Relaxed surfaces of CuAl6Fe3 (P4/mmm)

Miller indices refer to the conventional cell with roughly a = 3.0 Å, c = 14.1 Å. A slab's termination, or an adsorbate's site, needn't be the most stable one. Unless it was free, the lattice is the bulk crystal's, which may come from another functional.

A (001) slab (12 Al, 2 Cu and 6 Fe atoms), relaxed in r2SCAN with the first 8 atoms held:
20
Lattice="4.2014 0 0 0 4.2014 0 0 0 26.6469" pbc="T T F"
Al 2.101 0 11.341
Al 0 2.101 11.341
Fe 0 0 12.608
Fe 2.101 2.101 12.608
Al 2.101 0 13.967
Al 0 2.101 13.967
Cu 0 0 15.459
Cu 2.101 2.101 15.459
Al 0 0 7.041
Al 2.101 2.101 7.041
Fe 2.101 0 8.308
Fe 0 2.101 8.308
Al 0 0 9.658
Al 2.101 2.101 9.658
Al 2.101 0 16.942
Al 0 2.101 16.942
Fe 0 0 18.359
Fe 2.101 2.101 18.359
Al 2.101 0 19.586
Al 0 2.101 19.586
